Relaxed structures from a DFT study of these cases:
- a Si dangling bond (backed by three N) with P in place of the Si near the interface of SiO2 on Si3N4
- a Si dangling bond (backed by three N) near the interface of SiO2 on Si3N4

They can include metastable forms and reference structures, such as a clean host or a free molecule. Learned potentials proposed many of the starting structures, and made any amorphous part.

A periodic cell (H10N81O75PSi96, charge +4), relaxed in r2SCAN:
263
Lattice="11.3 0 0 0 11.3 0 0.0291 0.0511 25.4063" pbc="T T T"
O 8.473 8.853 0.016
O 6.322 10.122 0.1
Si 6.925 8.616 0.21
Si 3.243 9.736 0.246
N 1.852 6.449 0.319
O 10.594 10.567 0.305
O 9.012 5.894 0.376
N 10.769 7.855 0.418
Si 9.69 2.236 0.631
O 5.02 5.941 0.815
N 4.214 8.362 0.772
N 1.733 9.236 0.865
Si 1.193 2.008 1.035
O 11.123 2.941 0.952
Si 6.141 4.796 1.06
N 3.807 11.136 1.08
N 8.346 3.062 1.235
Si 5.547 10.909 1.232
Si 3.513 3.81 1.308
Si 10.054 6.605 1.375
N 6.296 1.026 1.597
O 2.592 2.522 1.681
N 5.121 3.506 1.728
N 9.315 0.844 1.821
N 6.66 7.966 1.825
Si 1.584 6.113 1.932
Si 10.677 11.104 1.85
Si 7.82 1.568 2.022
N 11.253 5.512 1.99
N 0.714 0.879 2.223
N 2.769 4.948 2.342
Si 5.053 8.396 2.337
N 7.145 5.258 2.415
Si 1.354 9.157 2.548
Si 5.569 2.155 2.704
Si 8.083 3.867 2.724
N 5.234 10.041 2.756
Si 7.439 6.892 2.911
N 9.186 7.08 2.907
H 10.328 9.042 2.92
N 11.043 9.761 2.856
Si 3.802 11.015 2.867
N 1.544 7.523 3.058
N 7.137 2.526 3.375
Si 11.026 4.629 3.43
H 3.721 6.814 3.431
N 2.446 10.146 3.506
N 4.351 1.252 3.639
N 9.518 3.879 3.691
N 4.444 7.478 3.675
Si 0.717 1.716 3.798
N 0.917 3.436 3.76
H 9.703 1.54 3.874
Si 2.436 4.233 3.851
N 10.486 1.322 4.473
Si 9.723 6.74 4.537
N 11.219 6.008 4.649
N 6.883 7.253 4.582
N 2.464 5.654 4.745
Si 1.411 6.923 4.701
N 1.958 1.126 4.901
N 3.471 3.495 5.039
Si 1.888 10.703 5.018
Si 3.529 1.829 5.065
H 7.431 2.417 5.126
Si 5.273 7.184 5.144
N 8.569 5.534 5.249
Si 9.072 3.92 5.382
N 0.364 10.368 5.669
Si 10.316 0.3 5.761
N 9.291 7.798 5.842
N 8.054 2.673 5.912
Si 3.33 4.98 5.983
Si 7.838 6.838 5.964
N 4.878 5.685 6.051
N 1.932 7.74 6.188
H 10.946 4.88 6.274
N 3.089 10.238 6.288
N 8.958 10.698 6.277
N 5.124 8.334 6.503
N 10.245 4.206 6.582
N 4.028 1.455 6.783
Si 3.43 8.539 6.805
Si 9.305 9.092 6.894
N 10.853 0.825 7.293
P 3.364 0.104 7.366
N 2.302 5.193 7.394
N 7.02 6.558 7.42
Si 0.374 10.586 7.36
Si 7.453 2.453 7.491
Si 5.807 5.277 7.45
N 6.042 3.519 7.612
Si 1.851 6.831 7.736
N 7.719 9.163 7.729
Si 7.979 10.895 7.728
N 6.747 0.828 7.817
Si 6.354 8.146 7.864
N 10.767 9.286 7.965
N 1.793 0.221 8.13
Si 4.672 2.602 8.168
Si 10.223 3.809 8.228
N 0.576 3.191 8.261
N 3.201 7.724 8.324
Si 0.549 1.535 8.415
N 8.925 2.689 8.452
Si 1.957 4.106 8.659
N 4.086 10.888 8.732
N 3.223 3.067 8.916
N 4.921 5.53 8.873
N 0.6 6.961 8.939
Si 5.661 0.373 9.163
N 8.856 11.191 9.168
Si 0.193 8.582 9.335
N 10.19 4.888 9.545
Si 4.31 7.016 9.46
N 5.615 8.165 9.451
Si 9.401 1.469 9.587
N 5.085 1.841 9.708
H 5.318 5.012 9.653
Si 2.545 10.939 9.698
N 11.122 1.223 9.944
N 1.614 9.558 9.912
H 9.328 4.896 10.075
N 1.68 4.829 10.187
Si 0.224 5.748 10.216
N 6.434 10.652 10.235
Si 3.566 2.311 10.48
Si 8.019 11.2 10.672
N 2.393 1.009 10.761
Si 5.841 9.154 10.848
N 10.83 8.666 10.901
N 8.436 1.601 10.967
N 3.832 6.512 11.032
H 8.729 7.012 11.079
Si 2.909 5.034 11.379
Si 0.582 0.876 11.451
Si 1.08 9.195 11.528
N 3.661 3.495 11.726
N 11.128 6.244 11.84
Si 9.905 7.515 11.801
O 7.014 8.764 11.917
N 4.413 9.211 11.876
N 8.66 10.779 12.222
Si 3.722 7.663 12.319
N 0.894 10.678 12.299
N 1.984 8.003 12.394
Si 9.042 1.196 12.507
N 10.745 1.633 12.601
O 2.21 5.422 12.794
O 5.569 4.77 12.925
Si 1.108 6.599 12.963
Si 7.401 9.951 13.012
N 6.052 11.084 13.011
Si 4.511 3.566 13.301
N 9.576 8.174 13.338
Si 4.572 10.273 13.311
O 3.211 11.127 13.535
O 5.377 2.253 13.583
H 10.211 8.929 13.585
O 8.002 1.658 13.673
N 4.636 7.093 13.737
Si 1.649 10.752 13.847
Si 5.995 5.981 13.918
O 7.428 6.785 13.872
Si 6.471 1.162 13.969
Si 0.084 1.927 14.165
O 1.204 3.078 14.166
O 0.781 6.877 14.525
O 0.842 0.571 14.63
O 3.581 3.774 14.636
Si 8.385 7.944 14.554
O 1.459 9.407 14.67
N 7.518 9.445 14.654
N 4.835 9.551 14.882
O 10.226 2.241 15.21
O 6.176 5.178 15.315
Si 4.483 7.917 15.261
Si 2.225 3.292 15.44
O 6.351 0.535 15.469
Si 1.476 8.012 15.486
Si 6.261 10.205 15.675
O 3.01 7.63 15.814
O 9.095 7.78 15.978
O 2.407 1.858 16.223
O 5.614 7.408 16.316
O 1.486 4.355 16.454
Si 6.31 5.971 16.726
Si 10.21 2.007 16.818
O 10.48 5.792 16.823
O 0.778 8.234 16.902
O 8.722 1.532 17.145
O 0.064 0.971 17.242
O 7.802 6.111 17.33
Si 9.287 6.789 17.255
O 6.112 9.952 17.261
Si 1.668 0.897 17.373
Si 0.18 4.667 17.423
O 1.949 10.572 17.455
O 10.546 3.369 17.583
O 5.433 5.134 17.741
Si 1.201 9.264 18.11
O 4.659 2.782 18.332
Si 7.947 1.785 18.537
O 7.253 3.25 18.551
Si 5.801 10.769 18.65
O 6.811 0.693 18.706
O 2.237 1.58 18.726
Si 5.775 3.896 18.717
O 9.658 7.513 18.663
O 11.08 9.723 18.737
O 4.343 0.15 18.761
O 0.587 5.122 18.903
Si 3.809 1.644 19.115
O 2.091 8.403 19.183
Si 9.968 8.855 19.539
O 9.029 1.504 19.697
O 8.55 9.588 19.767
O 6.014 9.831 19.957
O 5.719 4.591 20.169
O 3.851 6.563 20.196
Si 0.745 4.981 20.504
Si 2.517 7.468 20.458
O 3.937 2.12 20.652
O 1.836 3.806 20.73
O 1.333 6.444 20.942
Si 7.367 9.852 20.855
O 10.604 8.744 21.044
Si 4.837 5.598 21.068
Si 8.954 0.997 21.229
O 10.664 4.553 21.307
Si 3.143 3.241 21.494
O 7.657 11.329 21.502
O 10.231 0.073 21.602
O 2.91 8.467 21.694
O 8.953 2.411 22.034
O 3.981 4.55 21.978
O 5.812 6.506 21.976
O 7.29 8.711 22.017
Si 10.837 9.969 22.103
Si 10.051 3.535 22.444
O 1.115 10.275 22.359
O 2.683 2.434 22.801
Si 6.843 7.383 22.83
Si 2.202 9.223 22.911
O 11.281 2.645 22.996
O 8.124 6.482 23.284
O 10.139 9.452 23.478
Si 1.414 2.892 23.643
O 9.363 4.297 23.724
O 1.462 4.575 23.76
O 1.317 8.146 23.767
O 3.715 6.519 23.977
O 3.239 9.848 24.026
Si 8.359 5.345 24.42
N 6.162 7.754 24.392
Si 2.578 5.463 24.532
H 9.62 1.751 24.688
O 1.526 1.842 24.894
O 6.937 4.762 25.016
Si 4.736 7.134 25.095
Si 10.01 9.259 25.055
O 3.413 4.224 25.174
Si 1.118 7.954 25.339

A periodic cell (H10N81O75PSi96, charge +1, net moment 1 μB), relaxed in r2SCAN:
263
Lattice="11.3 0 0 0 11.3 0 0.0291 0.0511 25.4063" pbc="T T T"
O 6.337 10.105 0.108
Si 6.906 8.583 0.215
N 1.827 6.433 0.334
Si 3.246 9.695 0.287
O 10.557 10.545 0.31
O 9.022 5.878 0.363
N 10.755 7.833 0.419
Si 9.678 2.219 0.667
O 5.018 5.894 0.784
N 4.221 8.331 0.783
O 11.129 2.914 0.928
N 1.714 9.223 0.874
Si 1.2 1.985 1.035
Si 6.154 4.776 1.075
N 3.812 11.106 1.081
N 8.349 3.061 1.275
Si 3.51 3.809 1.335
Si 5.554 10.873 1.256
Si 10.042 6.588 1.397
N 6.308 1.002 1.599
O 2.589 2.513 1.677
N 5.121 3.482 1.722
N 9.311 0.83 1.815
N 6.664 7.919 1.8
Si 10.668 11.084 1.865
N 11.237 5.481 1.999
Si 1.563 6.093 1.955
Si 7.821 1.556 2.055
N 0.72 0.851 2.204
Si 5.067 8.364 2.337
N 2.762 4.948 2.36
N 7.144 5.252 2.426
Si 1.348 9.118 2.563
Si 5.562 2.122 2.703
Si 8.077 3.862 2.778
N 5.258 10 2.775
Si 7.431 6.9 2.939
N 9.188 7.09 2.892
N 11.038 9.736 2.859
Si 3.816 10.951 2.862
H 10.317 9.026 2.954
N 1.538 7.482 3.086
N 7.119 2.508 3.394
H 3.701 6.786 3.421
Si 11.021 4.603 3.458
N 2.445 10.105 3.512
N 4.36 1.189 3.615
N 9.525 3.837 3.73
N 4.425 7.449 3.657
Si 0.726 1.695 3.786
N 0.923 3.413 3.752
Si 2.447 4.225 3.877
H 9.746 1.859 4.077
N 10.493 1.283 4.436
Si 9.702 6.714 4.528
N 6.848 7.38 4.565
N 11.206 5.985 4.651
Si 1.427 6.856 4.742
N 2.471 5.579 4.85
N 1.962 1.1 4.869
N 3.542 3.446 4.927
Si 3.538 1.792 5.018
Si 1.88 10.684 5.015
H 7.475 2.419 5.149
N 8.471 5.559 5.112
Si 5.258 7.201 5.133
Si 9.047 4.016 5.436
N 0.346 10.387 5.665
Si 10.302 0.319 5.761
N 9.294 7.789 5.833
N 8.103 2.681 5.924
Si 7.806 6.851 5.905
N 4.9 5.693 6.025
Si 3.406 4.824 6.086
N 1.907 7.738 6.201
N 3.058 10.232 6.301
N 8.953 10.704 6.274
H 10.859 4.999 6.372
N 5.092 8.348 6.511
N 10.176 4.3 6.649
N 4.008 1.458 6.735
Si 3.408 8.53 6.818
Si 9.288 9.089 6.872
P 3.355 0.128 7.347
N 10.834 0.836 7.301
N 2.251 5.203 7.44
Si 5.825 5.287 7.418
N 7.025 6.587 7.394
Si 0.359 10.604 7.356
Si 7.469 2.474 7.497
N 6.128 3.564 7.633
Si 1.828 6.824 7.748
N 7.705 9.179 7.719
Si 7.969 10.905 7.72
N 6.757 0.845 7.788
Si 6.337 8.158 7.833
Si 4.555 2.819 8.024
N 10.757 9.3 7.963
N 1.778 0.238 8.127
Si 10.201 3.827 8.247
N 0.532 3.197 8.312
N 3.173 7.729 8.343
Si 0.537 1.553 8.419
N 8.934 2.682 8.475
Si 1.892 4.12 8.69
N 4.078 10.931 8.722
N 3.118 3.047 8.949
N 4.945 5.548 8.865
N 0.575 6.979 8.964
Si 5.641 0.475 9.117
N 8.835 11.189 9.175
Si 0.181 8.602 9.33
Si 4.306 7.022 9.447
N 5.599 8.193 9.44
Si 9.405 1.46 9.582
N 5.068 1.948 9.621
N 10.162 4.899 9.588
H 5.373 5.045 9.638
Si 2.544 10.961 9.68
N 1.61 9.578 9.915
N 11.117 1.192 9.952
H 9.314 4.869 10.136
N 1.641 4.851 10.228
Si 0.193 5.766 10.232
N 6.379 10.729 10.23
Si 3.569 2.324 10.447
Si 7.98 11.229 10.656
N 2.402 0.998 10.783
Si 5.811 9.208 10.813
N 10.825 8.693 10.905
N 8.435 1.621 10.967
N 3.831 6.519 11.031
H 8.724 7.042 11.084
Si 0.597 0.87 11.437
Si 2.893 5.045 11.377
Si 1.079 9.208 11.521
N 3.651 3.504 11.729
Si 9.903 7.545 11.8
N 11.109 6.268 11.867
O 6.987 8.806 11.889
N 4.4 9.233 11.881
N 8.64 10.793 12.207
Si 3.724 7.675 12.309
N 0.88 10.678 12.317
N 1.983 8.02 12.402
Si 9.037 1.196 12.492
N 10.744 1.626 12.603
O 2.205 5.439 12.807
O 5.581 4.783 12.918
Si 1.105 6.619 12.96
Si 7.384 9.973 12.997
N 6.038 11.106 13.022
Si 4.511 3.581 13.274
N 9.574 8.21 13.334
Si 4.561 10.287 13.319
H 10.146 9.028 13.523
O 3.206 11.161 13.535
O 5.387 2.284 13.604
O 8.008 1.662 13.677
N 4.63 7.101 13.733
Si 1.654 10.762 13.841
Si 5.988 6.007 13.899
O 7.431 6.803 13.872
Si 6.471 1.175 13.97
Si 0.083 1.919 14.152
O 1.199 3.076 14.165
O 0.787 6.891 14.533
Si 8.378 7.983 14.536
O 0.844 0.573 14.646
O 3.583 3.785 14.63
N 7.527 9.48 14.643
O 1.489 9.427 14.696
N 4.806 9.58 14.896
O 10.236 2.247 15.214
Si 4.486 7.946 15.241
O 6.179 5.197 15.3
Si 2.23 3.3 15.419
O 6.351 0.556 15.477
Si 1.498 8.02 15.481
Si 6.247 10.216 15.644
O 3.023 7.625 15.826
O 9.086 7.796 15.97
O 2.416 1.872 16.223
O 5.611 7.425 16.314
O 1.481 4.355 16.447
Si 6.308 5.99 16.703
Si 10.22 2.012 16.814
O 10.473 5.797 16.814
O 0.794 8.236 16.903
O 8.735 1.529 17.151
Si 9.281 6.803 17.234
O 6.139 9.964 17.247
O 0.075 0.987 17.257
O 7.799 6.12 17.327
Si 1.681 0.905 17.363
Si 0.176 4.674 17.409
O 1.954 10.58 17.465
O 10.539 3.379 17.581
O 5.447 5.133 17.724
Si 1.21 9.264 18.108
O 4.681 2.78 18.325
Si 7.961 1.782 18.541
O 7.272 3.251 18.554
Si 5.822 10.765 18.632
O 6.818 0.702 18.717
O 2.258 1.582 18.719
Si 5.792 3.903 18.703
O 9.662 7.514 18.651
O 11.086 9.723 18.735
O 4.362 0.149 18.753
O 0.583 5.125 18.892
Si 3.828 1.643 19.107
O 2.094 8.41 19.193
Si 9.976 8.85 19.537
O 9.044 1.492 19.698
O 8.558 9.584 19.76
O 6.029 9.83 19.944
O 5.728 4.599 20.152
O 3.845 6.557 20.186
Si 0.747 4.973 20.494
Si 2.517 7.466 20.467
O 3.949 2.12 20.643
O 1.852 3.807 20.698
O 1.328 6.438 20.931
Si 7.375 9.834 20.856
O 10.609 8.73 21.038
Si 4.843 5.601 21.061
Si 8.973 0.979 21.232
O 10.671 4.533 21.29
Si 3.147 3.24 21.486
O 7.671 11.315 21.497
O 10.248 0.049 21.592
O 2.909 8.447 21.709
O 5.817 6.513 21.95
O 8.972 2.394 22.028
O 3.994 4.543 21.958
O 7.3 8.688 22.002
Si 10.85 9.945 22.117
O 1.13 10.246 22.353
Si 10.064 3.526 22.451
O 2.681 2.433 22.783
Si 6.841 7.369 22.849
Si 2.205 9.192 22.946
O 11.302 2.64 22.98
O 8.119 6.447 23.259
O 10.149 9.437 23.48
Si 1.427 2.896 23.655
O 9.369 4.293 23.706
O 1.471 4.577 23.737
O 1.303 8.121 23.778
O 3.701 6.504 23.985
O 3.236 9.814 24.048
Si 8.359 5.333 24.427
N 6.143 7.743 24.371
Si 2.564 5.463 24.562
H 9.586 1.774 24.707
O 1.541 1.836 24.885
O 6.947 4.734 25.015
Si 4.733 7.126 25.106
Si 9.995 9.233 25.067
O 3.373 4.205 25.192
O 8.48 8.852 25.347
Si 1.108 7.95 25.366

A periodic cell (H10N81O75PSi96, charge +2), relaxed in r2SCAN:
263
Lattice="11.3 0 0 0 11.3 0 0.0291 0.0511 25.4063" pbc="T T T"
O 6.334 10.143 0.116
Si 6.899 8.618 0.215
N 1.829 6.465 0.329
Si 3.237 9.736 0.278
O 10.537 10.579 0.317
O 9.019 5.895 0.366
N 10.752 7.864 0.422
Si 9.67 2.254 0.667
O 5.004 5.935 0.795
N 4.212 8.374 0.791
N 1.702 9.266 0.86
Si 1.186 2.015 1.043
O 11.117 2.948 0.951
Si 6.14 4.815 1.07
N 3.801 11.149 1.08
N 8.333 3.091 1.267
Si 3.503 3.829 1.315
Si 5.542 10.912 1.254
Si 10.038 6.615 1.388
N 6.291 1.04 1.608
O 2.582 2.538 1.682
N 5.111 3.52 1.726
N 9.3 0.869 1.834
N 6.653 7.964 1.812
Si 1.561 6.124 1.943
Si 10.65 11.116 1.866
N 11.237 5.51 1.995
Si 7.807 1.591 2.051
N 0.705 0.882 2.22
N 2.755 4.962 2.348
Si 5.057 8.415 2.34
N 7.133 5.284 2.424
Si 1.332 9.17 2.541
Si 5.555 2.166 2.706
Si 8.068 3.896 2.766
N 5.245 10.053 2.785
Si 7.423 6.928 2.927
N 9.18 7.105 2.893
H 10.31 9.051 2.936
N 11.023 9.773 2.863
Si 3.803 11.004 2.859
N 1.515 7.534 3.065
N 7.111 2.548 3.396
Si 11.012 4.622 3.439
H 3.671 6.866 3.438
N 2.433 10.149 3.503
N 4.336 1.261 3.636
N 9.522 3.852 3.713
N 4.418 7.501 3.672
Si 0.713 1.713 3.8
N 0.913 3.432 3.758
Si 2.422 4.24 3.856
H 9.71 1.76 4.025
N 10.489 1.301 4.469
Si 9.684 6.716 4.522
N 11.194 6.005 4.648
N 6.851 7.375 4.574
Si 1.379 6.924 4.705
N 2.438 5.658 4.751
N 1.954 1.127 4.904
N 3.464 3.503 5.04
Si 1.883 10.704 5.013
Si 3.523 1.836 5.059
H 7.438 2.457 5.133
N 8.472 5.546 5.127
Si 5.264 7.236 5.132
Si 9.056 4.001 5.419
N 0.358 10.374 5.669
Si 10.309 0.301 5.767
N 9.285 7.777 5.841
N 8.066 2.699 5.918
Si 7.804 6.835 5.911
Si 3.326 4.994 5.98
N 4.87 5.706 6.038
N 1.915 7.735 6.201
H 10.898 4.942 6.328
N 3.077 10.235 6.289
N 8.955 10.69 6.278
N 5.103 8.352 6.524
N 10.217 4.243 6.614
N 4.022 1.456 6.783
Si 3.416 8.534 6.819
Si 9.29 9.072 6.878
N 10.84 0.811 7.31
P 3.358 0.103 7.359
N 2.304 5.188 7.401
Si 5.802 5.286 7.428
N 7.014 6.559 7.397
Si 0.362 10.578 7.36
Si 7.464 2.458 7.486
N 6.042 3.521 7.609
Si 1.843 6.82 7.743
N 7.71 9.16 7.728
Si 7.978 10.886 7.725
N 6.749 0.826 7.813
Si 6.344 8.142 7.849
N 10.762 9.271 7.963
N 1.789 0.212 8.131
Si 4.679 2.601 8.165
Si 10.241 3.792 8.217
N 0.598 3.165 8.28
N 3.184 7.72 8.339
Si 0.547 1.524 8.423
N 8.931 2.675 8.459
Si 1.958 4.091 8.659
N 4.084 10.887 8.728
N 3.24 3.071 8.923
N 4.923 5.532 8.862
N 0.591 6.946 8.95
Si 5.664 0.368 9.154
N 8.849 11.176 9.17
Si 0.186 8.571 9.331
Si 4.308 7.012 9.457
N 5.612 8.161 9.452
Si 9.401 1.453 9.582
N 10.208 4.844 9.57
H 5.33 5.014 9.636
N 5.093 1.834 9.708
Si 2.543 10.932 9.69
N 1.611 9.553 9.914
N 11.115 1.193 9.951
H 9.347 4.84 10.099
N 1.692 4.826 10.189
Si 0.226 5.726 10.221
N 6.428 10.649 10.238
Si 3.572 2.304 10.474
Si 8.015 11.19 10.667
N 2.395 1.002 10.76
Si 5.838 9.149 10.846
N 10.83 8.656 10.902
N 8.437 1.593 10.967
N 3.845 6.504 11.036
H 8.736 6.995 11.081
Si 0.582 0.86 11.445
Si 2.917 5.03 11.374
Si 1.08 9.185 11.524
N 3.67 3.487 11.729
N 11.132 6.231 11.849
Si 9.912 7.502 11.801
O 7.012 8.762 11.919
N 4.415 9.207 11.884
N 8.662 10.769 12.218
Si 3.733 7.655 12.323
N 0.892 10.666 12.304
N 1.989 7.996 12.393
Si 9.041 1.182 12.5
N 10.746 1.618 12.605
O 2.213 5.411 12.794
O 5.583 4.764 12.928
Si 1.116 6.593 12.959
Si 7.403 9.949 13.014
N 6.055 11.083 13.014
Si 4.521 3.562 13.294
N 9.582 8.165 13.335
Si 4.577 10.268 13.324
H 10.179 8.96 13.543
O 3.216 11.14 13.515
O 5.388 2.255 13.597
O 8.011 1.648 13.676
N 4.631 7.081 13.74
Si 1.665 10.747 13.837
Si 5.99 5.986 13.918
O 7.433 6.777 13.885
Si 6.478 1.152 13.972
Si 0.089 1.91 14.159
O 1.204 3.068 14.166
O 0.799 6.872 14.527
Si 8.386 7.955 14.547
O 0.854 0.561 14.634
O 3.586 3.767 14.634
O 1.493 9.406 14.676
N 7.539 9.458 14.654
N 4.817 9.564 14.896
O 10.238 2.232 15.214
Si 4.49 7.932 15.249
O 6.17 5.176 15.317
Si 2.229 3.289 15.431
O 6.359 0.534 15.475
Si 1.5 8.006 15.482
Si 6.256 10.196 15.657
O 3.026 7.616 15.829
O 9.1 7.781 15.976
O 2.411 1.86 16.226
O 5.622 7.416 16.313
O 1.489 4.352 16.45
Si 6.31 5.979 16.718
Si 10.219 2.005 16.819
O 10.479 5.789 16.822
O 0.79 8.233 16.896
O 8.728 1.539 17.148
Si 9.287 6.792 17.247
O 0.07 0.97 17.252
O 7.804 6.11 17.33
O 6.13 9.955 17.256
Si 1.676 0.896 17.373
Si 0.184 4.668 17.418
O 1.953 10.572 17.463
O 10.554 3.368 17.583
O 5.44 5.141 17.744
Si 1.206 9.258 18.107
O 4.666 2.789 18.34
Si 7.953 1.789 18.538
O 7.26 3.255 18.557
Si 5.813 10.769 18.637
O 6.814 0.702 18.707
O 2.247 1.58 18.726
Si 5.782 3.906 18.719
O 9.661 7.509 18.661
O 11.082 9.717 18.732
O 4.355 0.155 18.757
O 0.591 5.124 18.898
Si 3.817 1.646 19.119
O 2.092 8.404 19.188
Si 9.971 8.852 19.541
O 9.038 1.503 19.694
O 8.553 9.586 19.762
O 6.022 9.837 19.95
O 5.724 4.6 20.17
O 3.845 6.563 20.197
Si 0.745 4.981 20.501
Si 2.516 7.471 20.469
O 3.936 2.121 20.656
O 1.843 3.812 20.716
O 1.327 6.446 20.938
Si 7.371 9.846 20.856
O 10.606 8.744 21.044
Si 4.84 5.607 21.073
Si 8.966 0.994 21.229
O 10.663 4.549 21.294
Si 3.142 3.246 21.497
O 7.666 11.328 21.495
O 10.243 0.069 21.591
O 2.906 8.464 21.704
O 8.962 2.409 22.026
O 3.987 4.551 21.973
O 5.811 6.521 21.967
O 7.293 8.707 22.009
Si 10.846 9.966 22.113
Si 10.05 3.542 22.449
O 1.125 10.27 22.352
O 2.674 2.447 22.801
Si 6.833 7.39 22.853
Si 2.203 9.217 22.935
O 11.287 2.659 22.991
O 8.116 6.478 23.27
O 10.146 9.464 23.483
Si 1.414 2.916 23.657
O 9.352 4.307 23.709
O 1.458 4.6 23.745
O 1.301 8.146 23.772
O 3.697 6.538 23.985
O 3.234 9.841 24.042
Si 8.351 5.355 24.424
N 6.136 7.775 24.379
Si 2.561 5.49 24.549
H 9.591 1.791 24.714
O 1.521 1.862 24.897
O 6.933 4.769 25.017
Si 4.722 7.164 25.108
Si 9.987 9.262 25.065
O 3.378 4.232 25.178
Si 1.103 7.981 25.356
O 8.476 8.878 25.365
